Relaxed structures from a DFT study of the aqueous cleavage of the Si-O bond of Si(CH3)3-OSi(CH3)2(OSi(CH3)3) by OH⁻; 3 further explicit waters

They can include metastable forms and fragments. Learned potentials proposed many of the starting structures.

The reactants' complex (8 C, 31 H, 6 O and 3 Si atoms, charge -1, singlet), relaxed in B3LYP-D4 in a continuum of water:
48
pbc="F F F"
C -0.675 -0.782 -2.707
Si -0.419 -2.22 -1.546
C -2.013 -3.136 -1.251
C 0.892 -3.37 -2.208
O 0.107 -1.635 -0.064
Si 1.123 -0.443 0.459
C 1.557 -0.771 2.228
C 2.639 -0.382 -0.614
O 0.285 0.987 0.349
Si 0.593 2.579 -0.09
C 1.139 2.656 -1.871
C 1.926 3.222 1.046
C -0.997 3.522 0.131
O -2.626 0.388 0.334
O -2.687 -0.521 2.817
O -1.421 -2.732 2.176
O -0.983 1.425 3.227
H 0.268 -0.242 -2.887
H -1.05 -1.142 -3.68
H -1.407 -0.066 -2.302
H -2.403 -3.523 -2.208
H -1.866 -3.992 -0.574
H -2.777 -2.475 -0.812
H 1.083 -4.197 -1.504
H 0.573 -3.808 -3.169
H 1.841 -2.836 -2.375
H 2.196 0.04 2.615
H 2.115 -1.718 2.314
H 0.664 -0.838 2.865
H 3.302 0.442 -0.305
H 2.385 -0.237 -1.675
H 3.201 -1.325 -0.52
H 0.385 2.205 -2.535
H 2.095 2.135 -2.031
H 1.27 3.71 -2.17
H 2.853 2.636 0.936
H 2.16 4.275 0.819
H 1.607 3.162 2.1
H -0.83 4.589 -0.096
H -1.376 3.447 1.162
H -1.779 3.15 -0.551
H -1.676 0.585 0.247
H -3.548 -0.534 3.257
H -2.711 0.038 1.275
H -0.895 -2.424 1.415
H -1.947 -1.916 2.454
H -1.676 0.692 3.133
H -0.499 1.38 2.388

The products' complex (8 C, 31 H, 6 O and 3 Si atoms, charge -1, singlet), relaxed in B3LYP-D4 in a continuum of water:
48
pbc="F F F"
C 0.496 -1.564 -2.99
Si 0.365 -2.402 -1.326
C -0.692 -3.936 -1.467
C 2.067 -2.849 -0.703
O -0.317 -1.368 -0.211
Si -1.703 -0.435 -0.019
C -1.88 0.655 -1.528
C -3.151 -1.614 0.085
O -1.561 0.441 1.33
Si 1.47 2.467 0.827
C 2.114 1.369 -0.544
C 0.305 3.745 0.115
C 2.89 3.284 1.722
O 0.67 1.549 1.966
O 1.339 -1.141 2.129
O -1.262 -1.052 3.521
O -2.921 2.686 1.568
H 1.039 -2.215 -3.695
H 1.043 -0.611 -2.914
H -0.498 -1.356 -3.417
H -0.221 -4.666 -2.147
H -0.822 -4.42 -0.485
H -1.691 -3.697 -1.864
H 2.699 -1.954 -0.587
H 2.561 -3.523 -1.423
H 2.021 -3.366 0.268
H -2.726 1.35 -1.395
H -0.971 1.255 -1.693
H -2.067 0.063 -2.439
H -4.09 -1.06 0.248
H -3.025 -2.321 0.921
H -3.26 -2.202 -0.842
H 1.288 0.862 -1.064
H 2.79 0.594 -0.149
H 2.672 1.962 -1.288
H 0.827 4.385 -0.617
H -0.104 4.396 0.906
H -0.539 3.262 -0.403
H 2.527 3.939 2.531
H 3.561 2.53 2.167
H 3.487 3.899 1.028
H -0.224 1.139 1.686
H 0.798 -1.319 1.331
H 1.276 -0.162 2.199
H -0.334 -1.294 3.346
H -1.465 -0.479 2.725
H -2.366 3.349 1.133
H -2.412 1.825 1.46

An intermediate (8 C, 31 H, 6 O and 3 Si atoms, charge -1, singlet), relaxed in B3LYP-D4 in a continuum of water:
48
pbc="F F F"
C 2.175 -2.362 -0.234
Si 2.973 -0.716 -0.612
C 4.81 -0.803 -0.287
C 2.644 -0.249 -2.392
O 2.359 0.451 0.397
Si 1.105 1.544 0.407
C 1.607 2.994 -0.658
C 0.897 2.108 2.174
O -0.238 0.869 -0.207
Si -1.583 -0.292 0.328
C -0.612 -1.091 1.745
C -1.557 -1.18 -1.346
C -2.698 1.204 0.665
O -3.133 -1.415 0.835
O -5.16 -1.006 -0.817
O -3.915 -1.03 3.33
O -0.956 1.955 -2.576
H 2.63 -3.154 -0.853
H 2.308 -2.639 0.824
H 1.096 -2.34 -0.448
H 5.284 -1.571 -0.921
H 5.014 -1.06 0.766
H 5.296 0.163 -0.502
H 1.562 -0.172 -2.587
H 3.107 0.718 -2.646
H 3.058 -1.013 -3.072
H 2.532 3.454 -0.274
H 0.822 3.769 -0.666
H 1.789 2.685 -1.699
H 1.824 2.583 2.54
H 0.087 2.853 2.244
H 0.651 1.274 2.847
H 0.467 -0.889 1.72
H -0.75 -2.184 1.735
H -1.003 -0.729 2.711
H -2.368 -0.792 -1.989
H -0.608 -1.038 -1.884
H -1.733 -2.262 -1.233
H -3.697 0.963 1.055
H -2.82 1.787 -0.262
H -2.196 1.871 1.386
H -2.907 -2.353 0.764
H -4.383 -1.162 -0.195
H -4.747 -0.743 -1.652
H -3.126 -0.722 3.799
H -3.603 -1.172 2.383
H -0.695 1.552 -1.704
H -1.609 1.341 -2.94
